Relaxed crystal structures

NaCoAs (P4/nmm), relaxed in PBE:
{"group": "P4/nmm", "origin": 2, "cell": {"a": 3.96, "c": 6.818}, "sites": [["Na", "2c", 0.25, 0.25, 0.655], ["Co", "2a", 0.75, 0.25, 0], ["As", "2c", 0.25, 0.25, 0.1859]]}
